Relaxed structures: Pnma SnSe(100) on Fd-3m Ge(111)

3 cells of SnSe(100) on 4 of Ge(111), with [010] along [10-1]; the film is strained by +0.2% and −2.7% in the plane and +0.6% along its normal. The learned potential PET-MAD placed the film on the substrate, for up to three pairs of terminations. DFT then relaxed up to 6 Å on each side of the interface, with the rest of the substrate held and the rest of the film rigid, and the same atoms of each slab alone.

The interface (56 Ge, 4 H, 24 Se and 24 Sn atoms), relaxed in r2SCAN+rVV10:
108
Lattice="4.0008 0 0 0 13.8592 0 0 0 60.48" pbc="T T F"
H 2.011 1.156 7.552
H 0.011 4.621 7.552
H 2.011 8.085 7.552
H 0.011 11.55 7.552
Ge 2.009 1.157 9.093
Ge 0.009 4.622 9.093
Ge 2.009 8.086 9.093
Ge 0.009 11.551 9.093
Ge 0.008 2.312 9.873
Ge 2.008 5.776 9.873
Ge 0.008 9.241 9.873
Ge 2.008 12.706 9.873
Ge 0.007 2.311 12.318
Ge 2.008 5.775 12.318
Ge 0.007 9.24 12.318
Ge 2.008 12.705 12.318
Ge 0.007 0 13.14
Ge 2.007 3.465 13.14
Ge 0.007 6.93 13.14
Ge 2.007 10.395 13.14
Ge 0 0 15.589
Ge 2 3.465 15.589
Ge 0 6.93 15.589
Ge 2 10.394 15.589
Ge 2 1.155 16.405
Ge 0 4.62 16.405
Ge 2 8.085 16.405
Ge 0 11.549 16.405
Ge 2 1.155 18.855
Ge 0 4.62 18.855
Ge 2 8.085 18.855
Ge 0 11.549 18.855
Ge 0 2.31 19.672
Ge 2 5.775 19.672
Ge 0 9.239 19.672
Ge 2 12.704 19.672
Ge 0 2.31 22.122
Ge 2 5.775 22.122
Ge 0 9.239 22.122
Ge 2 12.704 22.122
Ge 0 0 22.939
Ge 2 3.465 22.939
Ge 0 6.93 22.939
Ge 2 10.394 22.939
Ge 1.998 3.448 25.413
Ge 3.998 6.903 25.373
Ge 1.999 10.418 25.392
Ge 3.999 13.857 25.407
Ge 1.997 8.091 26.108
Ge 3.998 4.617 26.246
Ge 1.998 1.138 26.25
Ge 4 11.542 26.255
Ge 1.996 8.111 28.539
Ge 1.996 1.138 28.704
Ge 3.996 4.567 28.723
Ge 3.996 11.634 28.743
Ge 1.995 5.839 29.417
Ge 3.996 9.239 29.367
Ge 3.996 2.263 29.576
Ge 1.996 12.747 29.727
Se 1.988 6.316 31.845
Sn 3.975 8.308 31.963
Sn 3.937 12.618 32.148
Sn 0.002 3.064 32.215
Se 1.991 10.437 32.579
Se 2.005 1.254 32.776
Se 3.998 8.012 34.681
Se 3.988 12.772 35.098
Sn 1.997 9.88 35.242
Se 3.993 3.514 35.331
Sn 1.99 0.743 35.511
Sn 1.992 5.179 35.961
Sn 3.994 2.006 38.221
Sn 3.994 6.626 38.221
Sn 3.994 11.245 38.221
Se 1.99 3.84 38.574
Se 1.99 8.459 38.574
Se 1.99 13.079 38.574
Se 3.988 1.528 40.961
Se 3.988 6.147 40.961
Se 3.988 10.767 40.961
Sn 1.988 4.312 41.313
Sn 1.988 8.931 41.313
Sn 1.988 13.551 41.313
Sn 3.984 3.19 44
Sn 3.984 7.809 44
Sn 3.984 12.429 44
Se 1.986 1.358 44.358
Se 1.986 5.977 44.358
Se 1.986 10.597 44.358
Se 3.99 3.668 46.739
Se 3.99 8.288 46.739
Se 3.99 12.908 46.739
Sn 1.989 0.883 47.096
Sn 1.989 5.503 47.096
Sn 1.989 10.123 47.096
Sn 3.987 1.966 49.834
Sn 3.987 6.586 49.834
Sn 3.987 11.205 49.834
Se 1.988 3.825 50.146
Se 1.988 8.444 50.146
Se 1.988 13.064 50.146
Se 3.99 1.508 52.539
Se 3.99 6.128 52.539
Se 3.99 10.748 52.539
Sn 1.988 4.265 52.862
Sn 1.988 8.885 52.862
Sn 1.988 13.505 52.862

The strained slab of Pnma SnSe(100) alone (24 Se and 24 Sn atoms), relaxed in r2SCAN+rVV10:
48
Lattice="4.0008 0 0 0 13.8592 0 0 0 33.6" pbc="T T F"
Sn 3.989 3.26 6.62
Sn 3.99 7.879 6.62
Sn 3.989 12.499 6.619
Se 1.989 1.386 6.932
Se 1.989 6.006 6.932
Se 1.989 10.626 6.932
Se 3.99 3.692 9.311
Se 3.99 8.313 9.311
Se 3.991 12.932 9.31
Sn 1.991 0.945 9.641
Sn 1.991 5.565 9.641
Sn 1.99 10.185 9.641
Sn 0.001 2.011 12.368
Sn 0.001 6.631 12.368
Sn 0.001 11.251 12.368
Se 1.998 3.845 12.72
Se 1.998 8.464 12.72
Se 1.998 13.084 12.72
Se 3.996 1.533 15.108
Se 3.996 6.153 15.108
Se 3.996 10.772 15.108
Sn 1.996 4.317 15.46
Sn 1.996 8.936 15.46
Sn 1.996 13.556 15.46
Sn 3.992 3.195 18.146
Sn 3.992 7.814 18.146
Sn 3.992 12.434 18.146
Se 1.994 1.363 18.505
Se 1.994 5.982 18.505
Se 1.994 10.602 18.505
Se 3.997 3.674 20.885
Se 3.997 8.293 20.885
Se 3.997 12.913 20.885
Sn 1.997 0.888 21.243
Sn 1.997 5.508 21.243
Sn 1.997 10.128 21.243
Sn 3.995 1.971 23.98
Sn 3.995 6.591 23.98
Sn 3.995 11.21 23.98
Se 1.996 3.83 24.293
Se 1.996 8.449 24.293
Se 1.996 13.069 24.293
Se 3.998 1.514 26.685
Se 3.998 6.133 26.685
Se 3.998 10.753 26.685
Sn 1.996 4.271 27.009
Sn 1.996 8.89 27.009
Sn 1.996 13.51 27.009
